Relaxed surfaces of CdSbP (C2)

Miller indices refer to the conventional cell with roughly a = 4.8 Å, b = 11.7 Å, c = 6.3 Å, beta = 111.1°. A slab's termination, or an adsorbate's site, needn't be the most stable one. Unless it was free, the lattice is the bulk crystal's, which may come from another functional.

A (11-2) slab (10 Cd, 10 P and 10 Sb atoms), relaxed in r2SCAN+rVV10 with the first 8 atoms held:
30
Lattice="6.2185 0 0 2.7496 8.8086 0 0 0 27.322" pbc="T T F"
Cd 5.342 2.176 11.506
P 8.49 7.849 12.941
Cd 1.659 4.277 13.503
P 6.147 1.054 13.763
Sb 2.438 1.451 13.803
Sb 3.857 6.173 14.009
Cd 6.278 7.668 14.381
P 6.677 4.533 15.816
P 2.955 5.998 7.092
Sb 4.621 4.345 8.026
Cd 3.069 2.091 8.082
P 3.292 7.928 8.093
Sb 5.8 8.13 8.395
Cd 7.195 5.502 8.605
P 1.294 2.394 10.033
Cd 3.27 7.541 10.606
Sb 4.249 4.761 10.829
P 1.73 4.376 10.899
Sb 2.925 0.685 11.036
Cd 6.084 0.918 16.428
P 7.076 6.541 16.644
Sb 3.4 6.935 16.669
Sb 2.034 2.85 16.861
Cd 4.493 4.341 17.251
P 4.832 1.135 18.722
Cd 2.383 0.49 19.24
Cd 7.882 6.161 19.201
P 5.078 3.2 19.452
Sb 1.357 3.399 19.65
Sb 2.687 8.503 20.355

A (11-2) slab (20 Cd, 20 P and 20 Sb atoms), relaxed in r2SCAN+rVV10 with the first 26 atoms held:
60
Lattice="9.2277 0 0 -3.7059 11.8721 0 0 0 28.7572" pbc="T T F"
P 0.794 5.363 11.501
P -1.059 11.299 11.501
Cd 6.43 4.884 12.063
Cd 4.577 10.82 12.063
P 2.837 5.575 12.322
P 0.984 11.511 12.322
Sb 3.964 3.298 12.363
Sb 2.111 9.234 12.363
Sb -0.333 3.351 12.568
Sb -2.186 9.287 12.568
Cd 1.816 1.485 12.941
Cd -0.037 7.421 12.941
P 8.169 0.17 14.376
P 6.316 6.106 14.376
Cd 2.724 5.627 14.938
Cd 0.871 11.563 14.938
P 0.984 0.382 15.198
Sb 0.259 4.041 15.239
P -0.869 6.318 15.198
Sb -1.594 9.977 15.239
Sb 5.189 4.094 15.444
Sb 3.336 10.03 15.444
Cd 7.338 2.228 15.816
Cd 5.485 8.164 15.816
P 4.463 0.913 17.252
P 2.61 6.849 17.252
Cd 6.995 1.092 7.254
P 4.684 4.833 8.581
P 2.892 10.801 8.721
Sb 7.655 2.759 9.448
Sb 3.689 2.736 9.522
P 6.662 5.085 9.466
Sb 1.803 8.662 9.522
Cd 1.075 3.555 9.62
Cd -0.773 9.584 9.557
P 4.912 11.01 9.551
Sb 5.862 8.662 9.699
Cd 3.775 6.642 10.114
Cd 5.699 0.784 10.287
Cd -0.917 6.441 17.761
Cd 0.86 0.449 17.875
P 6.496 1.149 18.072
P 4.622 7.156 18.091
Sb 3.938 10.711 18.107
Sb 5.756 4.874 18.225
Sb -0.377 10.762 18.263
Sb 1.45 4.9 18.444
Cd 3.588 2.994 18.558
Cd 1.781 8.892 18.715
P -1.234 7.693 19.981
P 0.682 1.807 20.103
Cd -2.622 9.791 20.52
Cd 6.364 0.255 20.627
P 2.75 1.948 20.709
Cd 4.28 6.437 20.709
Sb 6.968 5.523 20.844
P 0.743 8.053 20.906
Sb -0.042 11.529 21.086
Sb 1.647 5.704 21.181
Sb 8.947 0.054 21.658

A (130) slab (10 Cd, 10 P and 10 Sb atoms), relaxed in r2SCAN+rVV10 with the first 9 atoms held:
30
Lattice="6.2111 0 0 2.635 8.7655 0 0 0 27.0702" pbc="T T F"
Cd 3.984 3.133 11.099
P 1.583 2.093 11.201
P 4.628 0.049 12.976
Sb 1.405 2.614 13.682
Cd 7.089 5.434 13.749
Sb 4.806 2.432 13.84
Cd 4.862 8.567 13.992
P 2.461 7.527 14.094
P 5.507 5.483 15.869
P 8.018 6.612 7.086
Sb 2.204 0.503 7.41
Sb 5.695 0.203 7.947
P 3.253 5.45 8.234
Cd 5.704 6.396 8.151
Cd 2.168 3.133 8.27
P 6.365 3.367 10.065
Sb 3.085 5.906 10.751
Cd 2.731 8.733 10.858
Sb 6.498 5.748 10.964
Sb 8.513 8.115 16.548
Cd 5.265 2.183 16.657
Sb 5.671 7.87 16.731
P 6.922 4.231 17.03
Cd 3.181 5.306 17.155
P 3.826 2.094 18.84
Cd 1.28 1.564 19.182
Cd 7.093 7.466 19.329
Sb 6.69 4.714 19.52
Sb 3.805 4.447 19.822
P 5.196 0.953 20.158

A (130) slab (10 Cd, 10 P and 10 Sb atoms), relaxed in r2SCAN+rVV10 with the first 9 atoms held:
30
Lattice="6.2111 0 0 2.635 8.7655 0 0 0 27.0702" pbc="T T F"
Cd 3.984 3.133 11.099
P 1.583 2.093 11.201
P 4.628 0.049 12.976
Sb 1.405 2.614 13.682
Cd 7.089 5.434 13.749
Sb 4.806 2.432 13.84
Cd 4.862 8.567 13.992
P 2.461 7.527 14.094
P 5.507 5.483 15.869
P 7.957 6.596 7.065
Sb 5.539 0.242 7.738
Sb 2.051 0.409 8.144
P 3.221 5.462 8.212
Cd 5.687 6.38 8.224
Cd 2.121 3.184 8.294
P 6.351 3.359 10.075
Sb 3.08 5.922 10.741
Cd 2.678 8.759 10.758
Sb 6.49 5.733 10.974
Sb 8.517 8.108 16.554
Cd 5.282 2.172 16.675
Sb 5.662 7.875 16.735
P 6.928 4.227 17.016
Cd 3.181 5.288 17.141
P 3.819 2.096 18.848
Cd 1.28 1.602 19.214
Cd 7.093 7.424 19.325
Sb 6.682 4.672 19.517
Sb 3.851 4.472 19.794
P 5.195 0.921 20.128

A (13-1) slab (10 Cd, 10 P and 10 Sb atoms), relaxed in r2SCAN+rVV10 with the first 9 atoms held:
30
Lattice="6.2698 0 0 -2.7855 8.7189 0 0 0 27.8246" pbc="T T F"
Sb 5.356 1.729 11.991
Cd 2.206 6.907 12.953
Sb 2.77 0.058 13.456
P -1.101 4.948 13.866
P 1.101 4.782 14.011
Cd 0.929 2.145 14.151
Sb -1.842 7.161 14.872
Cd 4.063 3.62 15.834
Sb 1.842 5.49 16.337
Sb -1.275 6.571 6.944
Cd 0.941 5.265 7.94
P 4.207 2.635 8.02
P 0.114 2.632 8.231
Cd 0.729 0.124 8.359
Sb 3.601 4.973 8.839
Cd 3.189 1.49 10.057
Sb 0.911 3.331 10.595
P 3.289 8.223 10.984
Cd -0.96 5.437 11.125
P -0.785 8.081 11.139
P 0.699 1.713 16.793
Cd 0.277 7.771 16.799
P 2.896 1.607 17.054
Sb -0.06 3.93 17.788
Cd 6.006 0.481 18.875
Sb 3.619 2.193 19.445
Cd 2.259 4.604 19.366
P 1.777 7.099 19.381
P -0.164 7.041 20.103
Sb 1.781 0.568 20.815

A (111) slab (10 Cd, 10 P and 10 Sb atoms), relaxed in r2SCAN+rVV10 with the first 9 atoms held:
30
Lattice="6.2185 0 0 -2.6907 8.7013 0 0 0 27.5545" pbc="T T F"
Sb 2.921 5.243 11.632
Cd 0 0 13.012
P -0.478 7.25 13.022
Sb 3.316 2.373 13.43
Cd 0.723 4.99 13.578
P 0.806 2.385 13.829
Sb 1.107 8.528 14.543
P 0.4 1.834 15.932
Cd 4.406 3.285 15.923
P 3.148 0.562 6.913
Sb 4.189 4.593 7.468
Cd 1.083 1.759 7.671
Cd 0.964 7.01 7.928
P 1.706 4.52 8.002
Sb 4.618 1.955 8.46
Cd -0.957 5.359 9.985
P 1.335 3.954 10.114
Sb 2.461 7.805 10.524
Cd 2.638 1.708 10.595
P -0.061 7.786 10.92
Sb 1.557 5.617 16.344
Cd -1.266 8.22 16.537
P -0.951 5.633 16.81
Sb 2.036 3.061 17.483
Cd -0.53 2.608 18.836
P -1.376 5.054 18.911
Cd 2.537 6.43 18.926
P 0.068 0.11 18.989
Sb 2.337 0.22 19.838
Sb 0.2 6.247 20.495
